Relaxed crystal structures

AuCl3 (P21/c), relaxed in r2SCAN+rVV10:
{"group": "P2_1/c", "cell": {"a": 6.447, "b": 10.944, "c": 6.275, "beta": 112.14}, "sites": [["Au", "4e", 0.0302, 0.0881, 0.239], ["Cl", "4e", 0.2644, 0.0042, 0.0661], ["Cl", "4e", 0.3224, 0.1709, 0.53], ["Cl", "4e", 0.789, 0.161, 0.3942]]}

CoAuO2 (R-3m), relaxed in r2SCAN+rVV10:
{"group": "R-3m", "cell": {"a": 2.871, "c": 18.216}, "sites": [["Au", "3a", 0, 0, 0], ["Co", "3b", 0, 0, 0.5], ["O", "6c", 0, 0, 0.1147]]}

AuMo3S6 (P-6m2), relaxed in r2SCAN+rVV10:
{"group": "P-6m2", "cell": {"a": 3.165, "c": 20.431}, "sites": [["Au", "1c", "1/3", "2/3", 0], ["Mo", "2i", "2/3", "1/3", 0.1951], ["Mo", "1d", "1/3", "2/3", 0.5], ["S", "2h", "1/3", "2/3", 0.1184], ["S", "2h", "1/3", "2/3", 0.2717], ["S", "2i", "2/3", "1/3", 0.4237]]}

AuMo2S4Br (Pmm2), relaxed in r2SCAN+rVV10:
{"group": "Pmm2", "cell": {"a": 6.339, "b": 9.6, "c": 5.491}, "sites": [["Au", "2e", 0.2505, 0, 0], ["Br", "1a", 0, 0, 0.3358], ["Br", "1c", 0.5, 0, 0.6631], ["Mo", "1b", 0, 0.5, 0.3308], ["Mo", "1d", 0.5, 0.5, 0.3319], ["Mo", "2f", 0.2501, 0.5, 0.8309], ["S", "2g", 0, 0.3378, -0.0033], ["S", "2h", 0.5, 0.3379, -0.001], ["S", "4i", 0.2497, 0.3378, 0.4978]]}

AuMo2S4Cl (Pmm2), relaxed in r2SCAN+rVV10:
{"group": "Pmm2", "cell": {"a": 6.329, "b": 9.412, "c": 5.482}, "sites": [["Au", "2e", 0.2505, 0, 0], ["Cl", "1a", 0, 0, 0.3073], ["Cl", "1c", 0.5, 0, 0.6916], ["Mo", "1b", 0, 0.5, 0.3298], ["Mo", "1d", 0.5, 0.5, 0.331], ["Mo", "2f", 0.2501, 0.5, 0.8295], ["S", "2g", 0, 0.3347, -0.0045], ["S", "2h", 0.5, 0.3348, -0.002], ["S", "4i", 0.2498, 0.3341, 0.4966]]}

AuMo2S4Br (Pmm2), relaxed in r2SCAN:
{"group": "Pmm2", "cell": {"a": 6.367, "b": 10.09, "c": 5.519}, "sites": [["Au", "2e", 0.2501, 0, 0], ["Br", "1a", 0, 0, 0.3322], ["Br", "1c", 0.5, 0, 0.6676], ["Mo", "1b", 0, 0.5, 0.3324], ["Mo", "1d", 0.5, 0.5, 0.333], ["Mo", "2f", 0.25, 0.5, 0.8324], ["S", "2g", 0, 0.3461, -0.0012], ["S", "2h", 0.5, 0.3462, -0.0001], ["S", "4i", 0.2499, 0.3461, 0.4992]]}

AuMo2S4Br (Cmm2), relaxed in r2SCAN+rVV10:
{"group": "Cmm2", "cell": {"a": 6.339, "b": 19.201, "c": 5.491}, "sites": [["Au", "4d", 0.2505, 0, 0], ["Br", "2a", 0, 0, 0.3358], ["Br", "2b", 0, 0.5, 0.663], ["Mo", "4e", 0, 0.2499, 0.3298], ["Mo", "4c", 0.25, 0.25, 0.8293], ["S", "4e", 0, 0.1689, -0.0046], ["S", "4e", 0, 0.331, -0.0028], ["S", "8f", 0.2501, 0.1689, 0.4962]]}

AuMo2S4Br (Pmc21), relaxed in r2SCAN+rVV10:
{"group": "Pmc2_1", "cell": {"a": 9.647, "b": 6.334, "c": 5.522}, "sites": [["Au", "2a", 0, -0.0014, 0.95], ["Br", "2a", 0, 0.3227, 0.2002], ["Mo", "2b", 0.5, 0.1257, 0.3598], ["Mo", "2b", 0.5, 0.6248, 0.36], ["S", "4c", 0.3393, 0.124, 0.026], ["S", "4c", 0.3385, 0.625, 0.0278]]}

AuW2S4Br (Pmc21), relaxed in r2SCAN+rVV10:
{"group": "Pmc2_1", "cell": {"a": 9.706, "b": 6.33, "c": 5.514}, "sites": [["Au", "2a", 0, -0.0015, 0.95], ["Br", "2a", 0, 0.323, 0.2001], ["W", "2b", 0.5, 0.1257, 0.363], ["W", "2b", 0.5, 0.6248, 0.3632], ["S", "4c", 0.3395, 0.1242, 0.0292], ["S", "4c", 0.3388, 0.625, 0.0309]]}
